Relaxed structures from a DFT study of interstitial S at the 1/2⟨110⟩ edge dislocation in Ir (Fm-3m)

They can include metastable forms and reference structures, such as a clean host or a free molecule. Learned potentials proposed many of the starting structures, and made any amorphous part.

The defect in the perfect supercell (Ir288S), relaxed in PBEsol with the first 44 atoms held:
289
Lattice="21.6691 0 0 10.8345 19.9043 0 0 0 9.383" pbc="T T T"
Ir 10.835 6.635 0
Ir 13.543 6.635 0
Ir 21.669 13.27 0
Ir 24.378 13.27 0
Ir 12.189 2.212 0.782
Ir 6.772 8.846 0.782
Ir 17.606 8.846 0.782
Ir 23.023 15.481 0.782
Ir 10.835 4.423 1.564
Ir 13.543 4.423 1.564
Ir 21.669 11.058 1.564
Ir 24.378 11.058 1.564
Ir 12.189 0 2.346
Ir 9.48 6.635 2.346
Ir 12.189 6.635 2.346
Ir 14.898 6.635 2.346
Ir 23.023 13.27 2.346
Ir 12.189 4.423 3.91
Ir 20.315 11.058 3.91
Ir 23.023 11.058 3.91
Ir 25.732 11.058 3.91
Ir 23.023 17.693 3.91
Ir 10.835 6.635 4.692
Ir 13.543 6.635 4.692
Ir 21.669 13.27 4.692
Ir 24.378 13.27 4.692
Ir 12.189 2.212 5.473
Ir 6.772 8.846 5.473
Ir 17.606 8.846 5.473
Ir 23.023 15.481 5.473
Ir 10.835 4.423 6.255
Ir 13.543 4.423 6.255
Ir 21.669 11.058 6.255
Ir 24.378 11.058 6.255
Ir 12.189 0 7.037
Ir 9.48 6.635 7.037
Ir 12.189 6.635 7.037
Ir 14.898 6.635 7.037
Ir 23.023 13.27 7.037
Ir 12.189 4.423 8.601
Ir 20.315 11.058 8.601
Ir 23.023 11.058 8.601
Ir 25.732 11.058 8.601
Ir 23.023 17.693 8.601
Ir 5.477 -0.001 0.005
Ir 10.842 0.001 0.001
Ir 13.536 0.001 -0.001
Ir 18.901 0.001 0.007
Ir 5.421 6.641 -0.001
Ir 8.127 6.636 0
Ir 16.25 6.636 0
Ir 18.957 6.641 0
Ir 13.549 13.249 -0.001
Ir 8.114 13.254 0
Ir 16.264 13.254 0
Ir 6.789 2.221 0.783
Ir 9.487 2.214 0.782
Ir 14.89 2.214 0.782
Ir 17.588 2.222 0.783
Ir 1.355 2.257 0.782
Ir 4.092 2.259 0.799
Ir 20.285 2.259 0.797
Ir 9.479 8.843 0.784
Ir 12.189 8.842 0.785
Ir 14.898 8.843 0.785
Ir 20.314 8.85 0.779
Ir 25.733 8.85 0.78
Ir 23.023 8.851 0.779
Ir 9.451 15.434 0.765
Ir 12.188 15.435 0.782
Ir 14.927 15.433 0.766
Ir 17.624 15.47 0.781
Ir 20.322 15.479 0.782
Ir 25.725 15.479 0.781
Ir 28.423 15.472 0.78
S 12.19 18.798 0.782
Ir 2.715 4.445 1.566
Ir 5.429 4.439 1.564
Ir 8.131 4.429 1.565
Ir 16.247 4.428 1.565
Ir 18.949 4.439 1.564
Ir 21.663 4.444 1.565
Ir 10.834 11.049 1.567
Ir 13.545 11.05 1.567
Ir 8.122 11.052 1.565
Ir 16.256 11.051 1.564
Ir 18.962 11.057 1.564
Ir 27.085 11.057 1.564
Ir 16.312 17.692 1.557
Ir 18.982 17.689 1.567
Ir 21.676 17.692 1.565
Ir 24.37 17.692 1.563
Ir 27.066 17.689 1.567
Ir 29.736 17.694 1.559
Ir 10.656 17.548 1.657
Ir 13.72 17.549 1.657
Ir 6.798 0.004 2.345
Ir 9.491 0.001 2.345
Ir 14.887 0.001 2.346
Ir 17.58 0.004 2.346
Ir 4.068 6.645 2.345
Ir 6.777 6.644 2.348
Ir 17.601 6.643 2.347
Ir 20.311 6.645 2.344
Ir 23.024 6.645 2.343
Ir 9.473 13.252 2.349
Ir 14.905 13.251 2.349
Ir 17.612 13.263 2.347
Ir 20.318 13.267 2.345
Ir 25.729 13.268 2.346
Ir 28.435 13.264 2.347
Ir 4.104 0.013 2.36
Ir 20.274 0.015 2.361
Ir 12.188 13.248 2.351
Ir 1.355 0.148 2.538
Ir 5.435 2.225 3.131
Ir 8.134 2.215 3.129
Ir 10.838 2.213 3.128
Ir 13.541 2.212 3.128
Ir 16.244 2.216 3.129
Ir 18.943 2.227 3.131
Ir 2.739 2.26 3.138
Ir 21.64 2.259 3.138
Ir 5.418 8.849 3.127
Ir 8.128 8.848 3.13
Ir 10.834 8.843 3.13
Ir 13.543 8.843 3.131
Ir 16.25 8.848 3.13
Ir 18.96 8.848 3.127
Ir 21.669 8.853 3.124
Ir 24.378 8.853 3.124
Ir 16.267 15.47 3.129
Ir 18.968 15.476 3.129
Ir 21.672 15.48 3.127
Ir 24.375 15.48 3.128
Ir 27.079 15.477 3.129
Ir 29.78 15.47 3.129
Ir 10.835 15.434 3.152
Ir 13.544 15.434 3.152
Ir 4.071 4.443 3.913
Ir 6.778 4.432 3.911
Ir 9.483 4.425 3.91
Ir 14.895 4.425 3.911
Ir 17.6 4.431 3.911
Ir 20.308 4.442 3.912
Ir 23.024 4.447 3.911
Ir 9.479 11.05 3.913
Ir 12.189 11.048 3.915
Ir 14.899 11.05 3.913
Ir 6.769 11.055 3.91
Ir 17.609 11.054 3.91
Ir 12.19 17.678 3.929
Ir 14.933 17.689 3.941
Ir 17.627 17.69 3.912
Ir 20.323 17.692 3.909
Ir 25.723 17.692 3.91
Ir 28.419 17.691 3.912
Ir 31.114 17.691 3.941
Ir 2.743 0.003 4.719
Ir 5.441 0.006 4.693
Ir 8.136 0.003 4.689
Ir 10.837 0.001 4.692
Ir 13.54 0 4.692
Ir 16.241 0.002 4.691
Ir 18.936 0.008 4.693
Ir 21.634 0.004 4.72
Ir 5.424 6.645 4.692
Ir 8.128 6.636 4.692
Ir 16.249 6.636 4.692
Ir 18.955 6.645 4.692
Ir 21.668 6.65 4.686
Ir 24.381 6.65 4.686
Ir 8.119 13.26 4.693
Ir 10.829 13.252 4.698
Ir 13.548 13.251 4.697
Ir 16.259 13.259 4.692
Ir 18.964 13.266 4.692
Ir 27.083 13.267 4.692
Ir 1.355 2.232 5.47
Ir 4.078 2.229 5.473
Ir 6.782 2.218 5.473
Ir 9.485 2.213 5.473
Ir 14.893 2.213 5.473
Ir 17.596 2.217 5.474
Ir 20.3 2.231 5.473
Ir 9.479 8.842 5.476
Ir 12.189 8.841 5.476
Ir 14.898 8.842 5.476
Ir 20.314 8.851 5.471
Ir 23.024 8.852 5.47
Ir 25.733 8.851 5.471
Ir 9.465 15.463 5.474
Ir 12.188 15.461 5.477
Ir 14.912 15.462 5.473
Ir 17.616 15.475 5.473
Ir 20.319 15.48 5.473
Ir 25.727 15.48 5.474
Ir 28.431 15.475 5.473
Ir 2.715 4.441 6.249
Ir 21.664 4.442 6.249
Ir 10.8 17.689 6.228
Ir 13.578 17.689 6.227
Ir 5.424 4.433 6.254
Ir 8.13 4.426 6.255
Ir 16.248 4.427 6.255
Ir 18.953 4.434 6.255
Ir 8.12 11.047 6.255
Ir 10.832 11.043 6.26
Ir 13.545 11.043 6.261
Ir 16.257 11.047 6.255
Ir 18.963 11.056 6.255
Ir 27.084 11.056 6.255
Ir 16.276 17.685 6.254
Ir 18.971 17.691 6.257
Ir 21.672 17.692 6.255
Ir 24.375 17.692 6.255
Ir 27.076 17.69 6.257
Ir 29.771 17.687 6.254
Ir 1.354 0.015 7.018
Ir 4.098 0.002 7.006
Ir 6.793 0.002 7.035
Ir 9.489 0.001 7.037
Ir 14.889 0.001 7.038
Ir 17.586 0.003 7.035
Ir 20.279 0.003 7.006
Ir 4.064 6.643 7.034
Ir 6.774 6.637 7.037
Ir 17.604 6.638 7.037
Ir 20.313 6.643 7.034
Ir 23.024 6.645 7.032
Ir 9.472 13.249 7.034
Ir 12.188 13.246 7.036
Ir 14.905 13.25 7.035
Ir 17.613 13.261 7.036
Ir 20.318 13.268 7.036
Ir 25.729 13.268 7.037
Ir 28.434 13.261 7.036
Ir 5.432 2.223 7.818
Ir 8.133 2.216 7.818
Ir 10.837 2.212 7.819
Ir 13.54 2.213 7.82
Ir 16.244 2.216 7.818
Ir 18.946 2.223 7.818
Ir 2.709 2.259 7.794
Ir 21.668 2.259 7.795
Ir 5.416 8.845 7.817
Ir 8.125 8.844 7.82
Ir 10.834 8.84 7.823
Ir 13.543 8.84 7.823
Ir 16.252 8.844 7.82
Ir 18.962 8.845 7.817
Ir 24.378 8.85 7.817
Ir 21.669 8.85 7.816
Ir 10.804 15.433 7.809
Ir 13.572 15.434 7.809
Ir 16.269 15.466 7.816
Ir 18.968 15.477 7.818
Ir 21.672 15.48 7.819
Ir 24.374 15.48 7.819
Ir 27.078 15.478 7.818
Ir 29.778 15.467 7.816
Ir 12.188 17.545 8.409
Ir 4.07 4.441 8.598
Ir 6.778 4.429 8.6
Ir 9.484 4.425 8.601
Ir 14.894 4.426 8.601
Ir 17.6 4.429 8.6
Ir 20.307 4.442 8.598
Ir 23.024 4.444 8.595
Ir 6.766 11.049 8.599
Ir 9.476 11.047 8.602
Ir 12.188 11.048 8.604
Ir 14.902 11.048 8.603
Ir 17.612 11.049 8.6
Ir 14.938 17.678 8.586
Ir 17.633 17.689 8.601
Ir 20.325 17.692 8.601
Ir 25.721 17.692 8.602
Ir 28.414 17.689 8.602
Ir 31.108 17.68 8.586
Ir 2.887 0.146 9.289
Ir 21.493 0.143 9.291
Ir 8.146 0.004 9.379
Ir 16.231 0.004 9.38
Ir 21.668 6.643 9.38
Ir 24.379 6.644 9.38
Ir 10.828 13.248 9.381
Ir 18.966 13.264 9.382
Ir 27.081 13.264 9.382
